Relaxed crystal structures

K3NaP2O6F2 (P-3m1), relaxed in r2SCAN:
{"group": "P-3m1", "cell": {"a": 5.73, "c": 7.351}, "sites": [["K", "1a", 0, 0, 0], ["K", "2d", "1/3", "2/3", 0.3317], ["Na", "1b", 0, 0, 0.5], ["P", "2d", "1/3", "2/3", 0.7554], ["O", "6i", 0.1857, 0.8143, 0.7062], ["F", "2d", "1/3", "2/3", 0.9771]]}
